Relaxed structures: amorphous Si85N15 at 2.255 g/cm³

A learned potential made each cell by melting and quenching, and DFT then relaxed it at 0 K.

A cell of the glass, at a fixed density (N16Si88), relaxed in r2SCAN+rVV10:
104
Lattice="12.5676 0 0 0 12.5676 0 0 0 12.5676" pbc="T T T"
Si 12.339 6.152 0.011
Si 5.675 5.094 0.144
Si 11.564 0.855 0.213
Si 2.146 6.764 0.23
Si 11.345 9.345 0.176
Si 0.416 2.74 0.471
Si 6.476 11.899 0.516
Si 9.356 1.523 0.796
Si 0.786 10.276 0.832
Si 4.146 11.914 0.809
Si 6.386 2.9 1.089
N 9.029 6.579 1.103
Si 4.01 2.819 1.422
Si 9.98 3.617 1.568
Si 8.244 5.091 1.708
N 11.957 6.341 1.748
Si 5.828 8.472 1.74
N 10.526 8.807 1.671
N 2.03 7.241 1.943
Si 12.501 12.182 1.912
Si 10.42 7.133 2.092
Si 9.376 10.117 2.083
Si 5.178 6.24 2.16
Si 4.213 10.06 2.232
N 6.876 12.145 2.269
Si 7.71 1.106 2.385
Si 2.075 8.959 2.369
Si 3.551 0.896 2.569
Si 0.723 3.171 2.752
Si 0.819 6.272 2.774
Si 3.523 4.578 2.927
N 1.684 4.707 2.983
Si 7.589 8.926 3.215
Si 10.705 11.679 3.331
Si 1.333 0.935 3.371
Si 5.745 11.422 3.53
Si 11.129 3.211 3.643
Si 6.934 5.558 3.57
N 10.074 6.873 3.771
N 8.19 1.473 3.99
N 0.267 7.066 4.222
Si 9.919 1.235 4.35
Si 8.439 7.145 4.405
Si 4.865 0.701 4.516
Si 0.992 8.682 4.455
Si 5.639 3.953 4.644
Si 12.122 10.553 4.834
Si 11.295 6.881 4.986
Si 6.841 1.88 5.057
Si 6.552 9.888 5.059
Si 0.857 12.404 5.522
Si 11.43 3.957 5.974
N 10.925 5.599 6.126
N 11.032 8.042 6.261
Si 2.333 8.426 6.375
Si 4.734 8.9 6.433
Si 10.663 9.73 6.423
N 2.362 12.009 6.359
Si 3.601 0.685 6.485
Si 10.15 1.937 6.645
Si 8.281 9.97 6.664
Si 8.174 7.494 6.801
Si 5.252 4.532 6.903
Si 7.793 1.434 7.238
Si 3.18 3.128 7.177
Si 11.934 0.524 7.301
Si 0.988 4.252 7.331
Si 5.908 6.932 7.315
Si 10.443 6.778 7.351
Si 2.564 10.557 7.371
N 4.341 10.265 7.526
Si 1.575 6.599 7.944
N 4.486 0.369 7.971
Si 7.681 11.715 8.244
Si 11.253 10.954 8.336
Si 6.48 3.033 8.47
Si 5.199 11.437 8.517
Si 4.36 1.924 8.836
Si 11.969 6.599 9.159
Si 0.91 10.97 9.154
Si 0.623 0.733 9.331
Si 12.439 4.296 9.476
Si 5.57 7.195 9.604
Si 3.233 6.529 9.762
Si 9.578 11.669 9.951
N 4.726 10.988 10.148
Si 10.431 3.25 10.232
Si 7.912 3.557 10.299
Si 2.75 1.349 10.417
Si 11.103 0.929 10.494
Si 5.075 9.317 10.752
Si 7.148 5.863 11.01
Si 3.468 11.787 11.139
Si 11.126 7.556 11.208
Si 1.682 10.315 11.228
Si 2.929 8.365 11.268
Si 3.394 5.069 11.682
Si 7.449 1.664 11.951
Si 8.849 7.285 12.024
N 8.305 8.973 11.959
Si 2.563 2.925 12.109
Si 9.363 10.42 12.115
Si 11.334 4.11 12.24
Si 6.691 9.516 12.405

A cell of the glass, at a fixed density (N14Si83), relaxed in r2SCAN+rVV10:
97
Lattice="12.3002 0 0 0 12.3002 0 0 0 12.3002" pbc="T T T"
Si 11.957 3.974 0.297
Si 3.512 5.468 0.485
Si 9.707 8.565 0.501
Si 5.164 11.229 0.492
Si 3.925 3.099 0.649
Si 7.879 1.592 0.729
Si 5.477 6.62 0.991
Si 1.243 9.581 0.954
Si 11.912 11.408 1.023
Si 3.463 10.097 1.796
Si 7.127 11.909 1.805
Si 11.7 8.037 1.919
Si 8.437 3.58 1.954
Si 8.438 9.92 2.075
Si 12.281 5.622 2.213
Si 6.922 5.351 2.326
Si 2.32 5.456 2.515
Si 4.806 8.288 2.585
Si 3.171 3.256 2.883
Si 10.499 10.476 3.113
Si 1.651 1.513 3.292
Si 2.907 11.701 3.429
N 11.178 8.808 3.462
Si 6.903 8.873 3.561
Si 3.461 6.937 3.934
Si 6.757 0.359 4.118
Si 8.938 3.346 4.224
Si 7.46 6.638 4.219
Si 11.807 5.569 4.608
Si 4.609 3.35 4.711
Si 0.042 2.491 4.841
Si 6.818 2.605 4.801
Si 4.711 11.942 4.925
Si 11.86 8.558 5.063
Si 9.356 5.471 5.158
N 0.365 7.033 5.197
Si 9.947 11.666 5.235
N 0.361 10.068 5.311
Si 1.754 11.061 5.3
N 0.279 4.165 5.369
Si 10.229 1.733 5.471
Si 5.992 9.971 5.516
Si 4.146 5.451 5.649
Si 1.482 1.029 5.849
Si 2.041 7.167 5.774
Si 3.721 1.565 6.007
Si 5.994 6.93 6.113
Si 7.713 11.576 6.079
N 5.303 8.574 6.335
N 2.518 5.594 6.406
N 10.992 8.776 6.604
Si 11.465 10.498 6.575
Si 1.197 4.535 6.878
N 2.47 8.357 6.976
Si 7.073 2.746 7.133
Si 8.354 4.83 7.244
Si 2.291 10.103 7.35
Si 4.141 8.463 7.644
N 3.625 2.115 7.66
Si 10.414 2.031 7.941
Si 7.277 6.757 8.045
Si 1.964 2.589 8.088
Si 11.02 8.005 8.206
N 3.747 10.025 8.337
Si 7.76 0.472 8.371
Si 5.072 2.798 8.379
Si 0.403 11.123 8.443
Si 11.962 5.683 8.466
Si 10.09 4.297 8.64
Si 0.107 1.155 8.923
N 9.32 1.089 8.956
Si 8.817 8.32 9.058
Si 5.171 6.91 9.212
Si 4.556 4.704 9.595
Si 8.11 10.646 9.769
Si 5.837 1.233 9.915
Si 12.141 9.398 9.905
Si 2.425 3.636 10.103
Si 3.822 10.231 10.072
Si 9.883 0.762 10.585
N 11.627 1.156 10.581
Si 8.812 4.844 10.612
Si 0.68 5.147 10.629
N 9.43 11.366 10.786
Si 6.48 4.496 10.929
Si 4.066 0.086 10.999
Si 6.03 9.873 11.026
Si 2.394 6.642 11.101
Si 8.65 7.187 11.124
Si 1.914 8.959 11.051
Si 6.297 7.514 11.281
Si 2.514 1.786 11.601
Si 10.642 10.337 11.564
N 9.262 1.744 11.907
Si 6.029 2.479 11.951
Si 0.195 1.41 12.131
Si 9.687 3.472 12.267

A cell of the glass, at a fixed density (N16Si88), relaxed in r2SCAN+rVV10:
104
Lattice="12.5676 0 0 0 12.5676 0 0 0 12.5676" pbc="T T T"
N 0.896 2.444 0.181
Si 12.421 11.706 0.198
N 0.408 5.353 0.279
Si 3.359 10.444 0.278
Si 2.232 8.366 0.442
N 3.118 4.11 0.5
Si 0.064 9.379 0.493
Si 5.542 9.661 0.698
Si 1.423 3.981 0.931
Si 6.495 11.805 1.037
Si 0.849 0.986 1.207
Si 11.62 6.101 1.162
Si 5.692 6.469 1.358
Si 8.859 11.897 1.555
Si 7.832 2.868 1.716
Si 4.346 4.476 1.761
Si 2.843 12.281 1.8
Si 7.961 6.918 1.854
Si 5.064 0.46 2.488
Si 11.793 8.439 2.478
N 1.466 4.027 2.644
Si 4.828 8.297 2.602
Si 5.68 2.743 2.723
Si 2.578 7.553 2.676
Si 9.977 10.096 2.687
Si 9.363 1.232 2.836
Si 8.176 4.874 2.987
Si 11.881 1.21 3.073
Si 11.344 4.886 3.25
Si 2.695 5.197 3.266
Si 8.417 8.595 3.464
Si 0.329 3.198 3.714
Si 2.013 11.153 3.682
N 9.693 4.799 3.844
Si 1.14 9.005 3.887
Si 10.443 7.758 4.536
Si 6.16 12.387 4.467
Si 6.488 4.021 4.677
Si 12.558 12.122 4.673
Si 7.149 10.168 4.806
Si 5.246 8.798 4.933
Si 10.681 10.642 4.901
Si 8.256 0.845 5.007
Si 11.993 6.02 5.195
Si 3.526 10.468 5.431
Si 9.521 4.665 5.588
Si 2.878 4.925 5.645
N 10.859 9.043 5.633
Si 1.536 2.963 5.817
Si 8.082 2.918 6.092
N 11.168 4.671 6.103
Si 8.822 11.348 6.149
Si 1.45 9.873 6.307
Si 4.629 12.36 6.311
Si 5.115 5.054 6.505
Si 8.482 6.652 6.696
Si 6.054 7.325 6.665
Si 1.271 6.199 6.804
Si 0.692 12.273 6.933
Si 2.649 1.158 7.007
Si 12.283 3.76 7.129
Si 10.179 8.364 7.107
N 0.383 5.169 7.941
Si 1.809 8.25 7.92
N 11.334 7.55 8.084
Si 5.729 11.49 8.246
N 11.545 2.646 8.276
Si 9.396 10.189 8.27
Si 7.68 3.297 8.41
Si 5.654 9.052 8.43
Si 5.35 3.669 8.596
Si 11.841 0.96 8.705
Si 8.642 5.534 8.841
Si 11.681 6.035 8.769
N 10.339 5.064 9.133
Si 3.554 2.023 9.154
Si 12.496 8.248 9.257
Si 3.492 8.802 9.464
Si 10.969 3.556 9.719
Si 7.636 9.346 9.697
Si 11.408 10.218 9.776
Si 7.546 11.755 9.847
Si 9.731 0.176 9.973
Si 4.487 12.553 10.005
N 0.343 0.982 10.139
N 12.42 6.719 10.211
Si 8.948 2.384 10.261
N 2.583 2.772 10.467
N 12.509 3.869 10.559
Si 2.862 10.918 10.564
Si 0.597 11.812 10.578
Si 7.904 7.112 10.66
N 2.409 5.568 10.85
Si 5.614 4.323 10.894
Si 0.921 2.44 10.954
Si 0.648 5.461 11.076
Si 3.272 7.11 11.162
Si 3.35 4.129 11.332
Si 6.325 0.375 11.526
Si 5.668 6.601 11.58
Si 7.187 2.635 11.875
Si 10.579 9.338 11.877
Si 10.129 11.686 12.167
Si 9.541 7.182 12.547

A cell of the glass, at a fixed density (N14Si83), relaxed in r2SCAN+rVV10:
97
Lattice="12.3002 0 0 0 12.3002 0 0 0 12.3002" pbc="T T T"
Si 10.592 5.497 0.047
Si 8.949 7.205 0.381
Si 10.131 11.5 0.425
Si 7.447 0.803 0.502
Si 3.938 2.353 0.571
Si 8.927 9.543 0.762
N 5.722 9.547 0.892
Si 3.906 4.707 0.984
N 9.063 0.473 1.055
Si 4.909 8.007 1.1
Si 9.924 2.026 1.268
Si 0.013 8.368 1.492
Si 4.349 10.429 1.513
N 11.493 11.465 1.539
Si 0.175 0.649 1.711
Si 8.231 3.682 1.787
N 3.562 8.884 1.815
Si 12.011 6.055 1.92
Si 5.703 1.32 2.123
Si 7.861 6.023 2.089
Si 5.497 5.979 2.229
Si 2.119 5.758 2.329
N 11.219 1.747 2.389
N 1.6 0.746 2.561
Si 2.157 8.22 2.553
Si 11.194 10.11 2.626
Si 8.838 9.751 3.042
Si 5.297 11.652 3.355
Si 7.085 2.653 3.571
Si 8.149 7.621 3.855
Si 10.76 1.697 4.107
Si 1.87 1.003 4.198
Si 11.468 5.977 4.195
Si 7.57 11.244 4.353
Si 4.957 5.716 4.534
Si 2.617 5.158 4.643
Si 8.533 1.124 4.732
Si 11.932 10.254 4.789
Si 1.644 8.966 4.851
Si 6.097 7.647 5.047
Si 3.826 12.252 5.036
Si 10.673 3.916 5.077
Si 6.667 4.221 5.33
Si 0.001 0.227 5.356
Si 1.062 6.748 5.441
Si 9.778 7.074 5.45
Si 1.931 3.065 5.701
Si 8.825 4.967 6.211
Si 10.398 9.256 6.342
Si 2.766 10.585 6.281
Si 8.132 10.201 6.506
Si 12.182 3.739 6.827
Si 4.803 1.012 6.907
Si 6.171 8.815 7.004
Si 8.656 1.644 7.163
Si 6.367 2.77 7.172
Si 0.962 11.766 7.425
Si 0.21 5.996 7.47
Si 2.978 2.292 7.75
Si 4.411 10.179 7.897
Si 11.831 10.087 8.195
Si 8.248 11.828 8.192
Si 10.845 2.581 8.451
Si 5.853 11.922 8.521
Si 9.05 5.028 8.643
Si 5.623 7.062 8.556
Si 10.685 6.745 8.814
Si 4.704 3.461 8.851
Si 3.858 5.644 9.12
Si 1.351 1.159 9.154
Si 1.623 6.41 9.237
N 11.949 1.685 9.534
N 9.869 3.658 9.454
Si 1.204 8.794 9.604
Si 10.103 11.024 9.626
Si 7.098 5.804 9.84
Si 3.326 9.813 9.982
Si 10.058 8.7 10.086
Si 5.156 8.408 10.416
Si 12.046 6.261 10.703
Si 7.969 7.812 10.653
N 6.743 9.105 10.697
Si 5.481 0.132 10.778
Si 5.35 2.507 10.974
Si 11.491 1.159 11.14
N 10.603 11.933 11.067
Si 9.609 3.594 11.186
Si 4.779 5.738 11.273
Si 12.052 8.474 11.428
Si 2.113 0.999 11.635
Si 3.527 11.442 11.706
N 4.796 7.383 11.795
N 6.823 11.824 11.777
N 10.525 2.339 11.936
Si 7.43 3.019 11.918
Si 6.934 10.108 12.108
N 0.502 0.985 12.28

A cell of the glass, at a fixed density (N16Si87), relaxed in r2SCAN+rVV10:
103
Lattice="12.5238 0 0 0 12.5238 0 0 0 12.5238" pbc="T T T"
N 7.02 2.015 0.097
Si 2.521 6.832 0.094
Si 11.93 12.224 0.087
N 9.226 10.651 0.167
Si 9.905 9.075 0.586
Si 4.185 3.404 0.655
Si 3.221 1.202 0.869
Si 4.156 11.482 0.877
Si 1.207 8.618 1.125
Si 0.338 4.14 1.175
Si 8.485 11.907 1.196
Si 6.224 7.429 1.392
N 8.432 3.762 1.591
Si 2.601 5.01 1.633
Si 11.193 5.74 1.625
Si 6.966 2.782 1.688
N 5.573 3.833 1.681
Si 6.337 11.422 2.022
N 10.554 8.956 2.236
Si 2.59 10.199 2.326
Si 11.661 0.208 2.456
Si 5.391 5.407 2.472
Si 11.924 7.797 2.45
Si 11.704 2.627 2.64
Si 9.752 4.148 2.729
Si 7.038 9.194 2.911
Si 2.468 1.334 3.075
Si 6.496 0.972 3.327
Si 9.563 11.993 3.315
Si 1.224 11.928 3.407
Si 9.562 9.647 3.547
Si 1.965 5.086 3.968
Si 1.007 2.893 4.1
Si 3.532 9.221 4.295
Si 4.365 0.802 4.353
Si 0.346 6.827 4.419
Si 5.63 8.116 4.541
Si 5.662 5.698 4.855
Si 8.19 0.677 4.965
Si 9.435 4.469 5.107
Si 4.02 11.233 5.423
Si 1.736 8.342 5.602
Si 3.498 5.294 5.82
Si 10.601 9.606 5.774
Si 11.401 5.629 5.867
Si 1.646 11.983 5.878
Si 9.481 2.347 6.033
Si 0.809 1.825 6.211
Si 0.349 10.066 6.392
Si 7.486 5.199 6.511
Si 4.235 1.458 6.587
Si 6.306 8.704 6.692
Si 11.204 0.984 6.901
Si 10.412 7.528 6.911
Si 7.168 0.334 7.122
N 5.88 1.696 7.141
Si 5.83 10.949 7.103
Si 9.759 11.48 7.053
Si 3.163 3.414 7.252
Si 2.777 7.065 7.264
N 1.387 3.098 7.358
Si 8.1 7.325 7.407
Si 0.078 4.356 7.642
Si 3.012 12.425 8.026
Si 8.877 3.017 8.188
N 7.248 4.102 8.152
Si 4.509 8.348 8.229
Si 5.873 2.838 8.406
N 4.275 3.537 8.669
Si 1.113 6.162 8.699
Si 0.094 9.728 8.725
Si 11.761 7.575 8.848
Si 4.313 10.626 8.918
Si 10.611 4.379 9.002
Si 10.794 11.148 9.177
Si 11.64 0.856 9.257
Si 7.926 1.109 9.324
Si 1.391 0.245 9.758
N 6.446 2 9.827
Si 7.219 5.207 9.767
Si 8.068 7.394 9.751
N 5.516 5.636 9.856
Si 5.607 7.365 10.104
Si 4.205 4.506 10.156
Si 1.543 10.468 10.408
Si 10.994 2.776 10.654
Si 2 5.311 10.726
N 8.586 0.301 10.776
Si 10.457 7.612 10.764
N 7.504 4.21 11.156
Si 6.364 2.892 11.299
Si 3.866 10.246 11.319
Si 9.828 11.59 11.251
Si 0.597 3.423 11.536
N 4.757 3.524 11.516
N 11.077 8.911 11.826
Si 1.352 1.208 11.915
N 9.693 2.655 11.896
Si 4.595 8.023 12.136
Si 0.012 9.923 12.104
Si 8.59 1.284 12.232
Si 8.796 4.143 12.343
Si 9.721 6.322 12.489

A cell of the glass, at a fixed density (N14Si83), relaxed in r2SCAN+rVV10:
97
Lattice="12.3002 0 0 0 12.3002 0 0 0 12.3002" pbc="T T T"
Si 1.875 0.479 0.025
Si 6.053 4.251 0.544
Si 5.93 8.413 0.465
Si 11.484 2.077 0.567
Si 0.79 8.749 0.567
Si 9.467 9.767 0.597
Si 3.772 9.505 1.008
Si 7.088 6.347 1.298
Si 11.539 10.429 1.411
Si 4.775 1.43 1.543
Si 12.099 5.399 1.534
N 7.236 11.45 1.547
Si 7.758 2.815 1.743
Si 3.355 11.875 1.666
Si 7.438 9.716 1.811
Si 1.679 3.956 2.063
Si 4.608 3.771 2.36
Si 0.854 7.306 2.435
Si 6.729 0.557 2.474
N 3.179 4.822 2.461
Si 11.342 2.065 2.946
Si 10.647 4.345 3.184
Si 3.897 8.453 3.176
Si 2.852 6.354 3.308
N 7.421 9.172 3.452
Si 7.815 6.412 3.621
Si 8.274 4.066 3.693
Si 10.858 10.478 3.661
Si 1.003 2.774 3.993
Si 10.212 0.437 4.155
N 9.226 7.31 4.182
Si 0.143 8.781 4.159
Si 3.306 11.847 4.174
Si 6.001 8.562 4.331
Si 8.966 9.069 4.339
Si 5.877 3.725 4.441
N 11.183 5.2 4.635
N 6.459 6.905 4.7
Si 2.444 9.566 4.736
Si 5.737 12.214 4.698
Si 10.398 6.622 5.256
Si 2.166 1.252 5.387
Si 0.352 4.606 5.422
N 11.606 7.864 5.44
Si 2.254 6.113 5.612
Si 8.642 2.953 5.801
Si 6.114 5.584 5.829
Si 6.414 1.93 5.89
Si 6.029 10.245 6.008
Si 10.392 1.378 6.296
Si 8.278 9.929 6.592
N 9.654 6.241 6.835
Si 2.183 8.246 6.752
Si 2.81 2.92 6.94
Si 3.911 5.082 6.943
Si 8.246 5.08 6.983
Si 12.129 8.367 7.015
N 11.861 1.84 7.192
Si 0.768 0.537 7.261
Si 11.824 10.787 7.256
Si 0.389 3.407 7.419
Si 9.498 11.804 7.48
Si 5.164 9.58 8.135
Si 10.61 6.926 8.193
Si 6.455 2.081 8.282
N 1.592 0.606 8.833
Si 3.34 8.124 8.855
Si 7.475 8.97 8.87
N 0.269 4.104 9.044
Si 7.935 0.391 9.095
Si 2.695 2.012 9.063
Si 7.37 4.24 9.083
Si 3.548 5.666 9.27
Si 10.975 10.743 9.363
Si 9.738 8.702 9.491
Si 11.348 5.214 9.709
Si 4.759 1.28 9.77
Si 4.642 11.17 9.856
Si 1.739 3.999 10.094
Si 6.931 10.84 10.23
Si 1.321 11.815 10.188
Si 5.695 5.428 10.394
Si 2.686 9.847 10.501
Si 9.221 4.507 10.592
N 11.877 11.6 10.575
Si 6.81 7.479 10.72
Si 8.09 1.276 11.291
Si 0.213 6.087 11.592
Si 10.313 8.073 11.612
Si 5.806 2.003 11.763
Si 8.661 6.453 11.815
N 12.058 7.839 11.756
N 2.376 9.251 12.185
Si 8.028 11.497 12.247
Si 1.393 2.832 12.288
Si 9.383 2.9 12.293
Si 11.887 12.174 12.275
